Relaxed structures: Fm-3m RbH(100) on Cmcm BaZnOS(010)

4 cells of RbH(100) on 3 of BaZnOS(010), with [001] along [001]; the film is strained by +2.2% and −1.1% in the plane and +0.1% along its normal. The learned potential PET-MAD placed the film on the substrate, for up to three pairs of terminations. DFT then relaxed up to 6 Å on each side of the interface, with the rest of the substrate held and the rest of the film rigid, and the same atoms of each slab alone.

The interface (18 Ba, 28 H, 18 O, 28 Rb, 18 S and 18 Zn atoms), relaxed in r2SCAN+rVV10:
128
Lattice="0 6.0943 0 -11.7958 0 0 0 0 51.84" pbc="T T F"
S -9.831 1.525 6.644
S -5.899 1.525 6.644
S -1.967 1.525 6.644
Zn -7.866 1.521 7.812
Zn -3.934 1.521 7.812
Zn -0.002 1.521 7.812
Ba -9.829 4.568 7.812
Ba -5.896 4.568 7.812
Ba -1.965 4.568 7.812
O -7.868 3.073 9.106
O -3.936 3.073 9.106
O -0.004 3.073 9.106
O -7.867 6.058 9.095
O -3.935 6.058 9.095
O -0.003 6.058 9.095
Ba -9.826 1.526 10.45
Ba -5.894 1.526 10.45
Ba -1.962 1.526 10.45
Zn -7.864 4.57 10.394
Zn -3.932 4.57 10.394
Zn 0 4.57 10.394
S -9.83 4.571 11.589
S -5.898 4.571 11.589
S -1.966 4.571 11.589
S -7.864 1.524 13.042
S -3.932 1.524 13.042
S 0 1.524 13.042
Ba -7.864 4.571 14.154
Ba -3.932 4.571 14.154
Ba 0 4.571 14.154
Zn -9.83 1.524 14.261
Zn -5.898 1.524 14.261
Zn -1.966 1.524 14.261
O -9.83 0 15.525
O -5.898 0 15.525
O -1.966 0 15.525
O -9.83 3.047 15.525
O -5.898 3.047 15.525
O -1.966 3.047 15.525
Zn -9.83 4.571 16.789
Zn -5.898 4.571 16.789
Zn -1.966 4.571 16.789
Ba -7.864 1.524 16.896
Ba -3.932 1.524 16.896
Ba 0 1.524 16.896
S -7.864 4.571 18.008
S -3.932 4.571 18.008
S 0 4.571 18.008
S -1.965 1.548 19.45
S -9.83 1.534 19.459
S -5.899 1.548 19.45
Zn -3.932 1.571 20.648
Ba -9.83 4.582 20.566
Ba -5.902 4.604 20.59
Ba -1.962 4.604 20.59
Zn -7.851 1.543 20.667
Zn -0.014 1.543 20.667
O -11.76 0.038 21.947
O -7.901 0.038 21.947
O -3.932 0.061 21.922
O -11.773 3.049 21.947
O -7.888 3.049 21.947
O -3.932 3.084 21.937
Ba -9.83 1.523 23.191
Zn -11.785 4.587 23.219
Zn -7.875 4.587 23.22
Zn -3.932 4.643 23.228
Ba -5.822 1.575 23.289
Ba -2.042 1.575 23.29
S -9.831 4.572 24.438
S -5.912 4.636 24.407
S -1.952 4.637 24.407
H -3.933 1.45 25.145
Rb -3.924 3.521 26.934
Rb -7.066 0.11 27.23
Rb -0.765 0.101 27.227
H -9.814 0.493 27.528
Rb -9.815 3.406 27.503
H -6.835 3.102 27.603
H -1.005 3.095 27.597
H -6.803 0.291 30.322
H -1.026 0.288 30.321
H -3.916 3.48 30.321
Rb -9.812 0.411 30.384
Rb -3.914 0.419 30.442
Rb -6.856 3.358 30.382
Rb -0.975 3.356 30.379
H -9.814 3.473 30.452
H -9.812 0.378 33.35
Rb -6.864 0.378 33.35
H -3.915 0.378 33.35
Rb -0.966 0.378 33.35
Rb -9.812 3.425 33.35
H -6.864 3.425 33.35
Rb -3.915 3.425 33.35
H -0.966 3.425 33.35
Rb -9.812 0.378 36.332
H -6.864 0.378 36.332
Rb -3.915 0.378 36.332
H -0.966 0.378 36.332
H -9.812 3.425 36.332
Rb -6.864 3.425 36.332
H -3.915 3.425 36.332
Rb -0.966 3.425 36.332
H -9.812 0.378 39.313
Rb -6.864 0.378 39.313
H -3.915 0.378 39.313
Rb -0.966 0.378 39.313
Rb -9.812 3.425 39.313
H -6.864 3.425 39.313
Rb -3.915 3.425 39.313
H -0.966 3.425 39.313
Rb -9.802 0.386 42.292
H -6.864 0.376 42.308
Rb -3.904 0.386 42.292
H -0.966 0.376 42.308
H -9.813 3.423 42.308
Rb -6.853 3.433 42.292
H -3.915 3.423 42.308
Rb -0.955 3.433 42.292
H -9.819 0.368 45.198
H -3.921 0.368 45.198
H -6.87 3.415 45.198
H -0.972 3.415 45.198
Rb -6.865 0.375 45.272
Rb -0.967 0.375 45.272
Rb -9.814 3.422 45.272
Rb -3.916 3.422 45.272

The strained slab of Fm-3m RbH(100) alone (28 H and 28 Rb atoms), relaxed in r2SCAN+rVV10:
56
Lattice="0 6.0943 0 -11.7958 0 0 0 0 32" pbc="T T F"
H -9.82 0.487 7.142
Rb -6.855 0.5 7.059
H -3.916 0.477 7.137
Rb -0.96 0.49 7.067
Rb -9.806 3.538 7.075
H -6.868 3.548 7.141
Rb -3.906 3.537 7.075
H -0.97 3.529 7.148
H -6.844 0.495 10.024
Rb -3.89 0.496 10.047
H -0.951 0.507 10.036
H -9.799 3.537 10.036
H -3.901 3.541 10.035
Rb -9.798 0.498 10.051
Rb -6.845 3.548 10.054
Rb -0.948 3.564 10.063
H -9.801 0.494 13.018
Rb -6.852 0.494 13.018
H -3.904 0.494 13.018
Rb -0.955 0.494 13.018
Rb -9.801 3.541 13.018
H -6.852 3.541 13.018
Rb -3.904 3.541 13.018
H -0.955 3.541 13.018
Rb -9.801 0.494 16
H -6.852 0.494 16
Rb -3.904 0.494 16
H -0.955 0.494 16
H -9.801 3.541 16
Rb -6.852 3.541 16
H -3.904 3.541 16
Rb -0.955 3.541 16
H -9.801 0.494 18.982
Rb -6.852 0.494 18.982
H -3.904 0.494 18.982
Rb -0.955 0.494 18.982
Rb -9.801 3.541 18.982
H -6.852 3.541 18.982
Rb -3.904 3.541 18.982
H -0.955 3.541 18.982
Rb -9.791 0.502 21.961
H -6.853 0.492 21.977
Rb -3.893 0.502 21.961
H -0.955 0.492 21.977
H -9.802 3.539 21.977
Rb -6.842 3.549 21.961
H -3.904 3.539 21.977
Rb -0.944 3.549 21.961
H -9.808 0.484 24.867
Rb -6.854 0.492 24.941
H -3.91 0.484 24.867
Rb -0.956 0.492 24.941
Rb -9.803 3.539 24.941
H -6.859 3.531 24.867
Rb -3.905 3.539 24.941
H -0.961 3.531 24.867
